Relaxed structures from a DFT study of CH3C(O)O adsorbed on Ni(111)

They can include metastable forms and reference structures, such as a clean host or a free molecule. Learned potentials proposed many of the starting structures, and made any amorphous part.

A slab (C2H3Ni64O2, net moment 40 μB), relaxed in rev-vdW-DF2 with the first 32 atoms held:
71
Lattice="9.8909 0 0 -4.9455 8.5658 0 0 0 22.5" pbc="T T F"
Ni 0 0 6
Ni 2.473 0 6
Ni 4.946 0 6
Ni 7.418 0 6
Ni -1.236 2.141 6
Ni 1.236 2.141 6
Ni 3.709 2.141 6
Ni 6.182 2.141 6
Ni -2.473 4.283 6
Ni 0 4.283 6
Ni 2.473 4.283 6
Ni 4.946 4.283 6
Ni -3.709 6.424 6
Ni -1.236 6.424 6
Ni 1.236 6.424 6
Ni 3.709 6.424 6
Ni 0 1.428 8.019
Ni 2.473 1.428 8.019
Ni 4.946 1.428 8.019
Ni 7.418 1.428 8.019
Ni -1.236 3.569 8.019
Ni 1.236 3.569 8.019
Ni 3.709 3.569 8.019
Ni 6.182 3.569 8.019
Ni -2.473 5.71 8.019
Ni 0 5.71 8.019
Ni 2.473 5.71 8.019
Ni 4.946 5.71 8.019
Ni -3.709 7.852 8.019
Ni -1.236 7.852 8.019
Ni 1.236 7.852 8.019
Ni 3.709 7.852 8.019
Ni 1.254 0.704 10.048
Ni 6.182 0.712 10.024
Ni 8.663 0.709 10.023
Ni 0.004 2.849 10.026
Ni 2.477 2.851 10.026
Ni 4.951 2.852 10.023
Ni 7.42 2.856 10.024
Ni -1.235 4.996 10.022
Ni 1.24 4.994 10.028
Ni 3.715 4.995 10.026
Ni 0.002 7.137 10.022
Ni 2.479 7.138 10.026
Ni 4.962 7.128 10.048
Ni 3.699 0.7 10.054
Ni 6.188 5.013 10.055
Ni -2.477 7.14 10.066
Ni 7.418 0.001 12.024
Ni 9.863 0.016 11.999
Ni 6.187 2.138 12.023
Ni 8.654 2.141 12.024
Ni 1.231 2.16 12.016
Ni 3.721 2.155 12.014
Ni -2.458 4.262 12.017
Ni 0.008 4.278 12.025
Ni 2.473 4.282 12.025
Ni 4.939 4.266 12.014
Ni -1.201 6.404 12.002
Ni 1.244 6.42 12.025
Ni 3.69 6.419 12.015
Ni 0.026 8.563 12.017
Ni 2.485 0.015 12.145
Ni 6.174 6.405 12.145
O -3.651 6.511 14.073
O -2.515 8.468 14.073
C -3.088 7.493 14.661
C -3.126 7.516 16.165
H -4.008 8.093 16.483
H -3.218 6.499 16.561
H -2.233 8.013 16.561

A slab (C2H3Ni64O2, net moment 40 μB), relaxed in rev-vdW-DF2 with the first 32 atoms held:
71
Lattice="9.8909 0 0 -4.9455 8.5658 0 0 0 22.5" pbc="T T F"
Ni 0 0 6
Ni 2.473 0 6
Ni 4.946 0 6
Ni 7.418 0 6
Ni -1.236 2.141 6
Ni 1.236 2.141 6
Ni 3.709 2.141 6
Ni 6.182 2.141 6
Ni -2.473 4.283 6
Ni 0 4.283 6
Ni 2.473 4.283 6
Ni 4.946 4.283 6
Ni -3.709 6.424 6
Ni -1.236 6.424 6
Ni 1.236 6.424 6
Ni 3.709 6.424 6
Ni 0 1.428 8.019
Ni 2.473 1.428 8.019
Ni 4.946 1.428 8.019
Ni 7.418 1.428 8.019
Ni -1.236 3.569 8.019
Ni 1.236 3.569 8.019
Ni 3.709 3.569 8.019
Ni 6.182 3.569 8.019
Ni -2.473 5.71 8.019
Ni 0 5.71 8.019
Ni 2.473 5.71 8.019
Ni 4.946 5.71 8.019
Ni -3.709 7.852 8.019
Ni -1.236 7.852 8.019
Ni 1.236 7.852 8.019
Ni 3.709 7.852 8.019
Ni 1.245 0.712 10.019
Ni 3.716 0.713 10.027
Ni 6.186 0.708 10.026
Ni 8.657 0.706 10.022
Ni 0.003 2.848 10.021
Ni 4.946 2.855 10.026
Ni 7.419 2.851 10.029
Ni -1.238 4.997 10.021
Ni 1.239 4.994 10.031
Ni 6.18 4.996 10.022
Ni -2.466 7.141 10.019
Ni 4.939 7.13 10.044
Ni 2.479 2.877 10.058
Ni 3.706 5.005 10.06
Ni 0.025 7.127 10.058
Ni 2.482 7.125 10.06
Ni 0.019 0.023 12.008
Ni 2.48 0.001 12.023
Ni 4.944 0.002 12.028
Ni 7.411 0.019 12.011
Ni 1.233 2.124 12.019
Ni 3.713 2.134 12.028
Ni 6.179 2.135 12.029
Ni 8.646 2.13 12.025
Ni -0.057 4.247 11.99
Ni 4.964 4.261 12.011
Ni 7.407 4.274 12.024
Ni -3.675 6.424 12.009
Ni -1.251 6.424 12.018
Ni 2.448 4.26 12.087
Ni 1.205 6.407 12.087
Ni 3.777 6.457 12.12
O 1.748 5.302 13.772
O 3.685 6.404 14.08
C 2.667 5.821 14.534
C 2.465 5.691 16.013
H 2.4 4.625 16.274
H 1.505 6.151 16.287
H 3.284 6.166 16.562
